Relaxed surfaces of WTiN4H2 (Pm)

Miller indices refer to the conventional cell with roughly a = 5.2 Å, b = 3.0 Å, c = 5.4 Å, beta = 108.6°. A slab's termination, or an adsorbate's site, needn't be the most stable one. Unless it was free, the lattice is the bulk crystal's, which may come from another functional.

A (001) slab (6 H, 12 N, 3 Ti and 3 W atoms), relaxed in r2SCAN+rVV10 with the first 8 atoms held:
24
Lattice="3.0336 0 0 0 5.2527 0 0 0 27.8352" pbc="T T F"
H 1.517 0.289 12.36
H 0 3.176 12.354
N 1.517 0.442 13.366
N 0 3.135 13.371
Ti 1.517 2.2 14.409
W 0 4.866 14.638
N 0 1.308 15.425
N 1.517 4.008 15.481
H 1.517 0.425 7.289
H 0 3.407 7.278
N 1.517 0.608 8.284
N 0 3.319 8.288
Ti 1.517 2.352 9.356
W 0 5.016 9.574
N 0 1.483 10.334
N 1.517 4.174 10.411
H 1.517 0.241 17.42
H 0 3.068 17.422
N 1.517 0.357 18.428
N 0 3.034 18.437
Ti 1.517 2.117 19.532
W 0 4.776 19.703
N 0 1.218 20.485
N 1.517 3.919 20.526
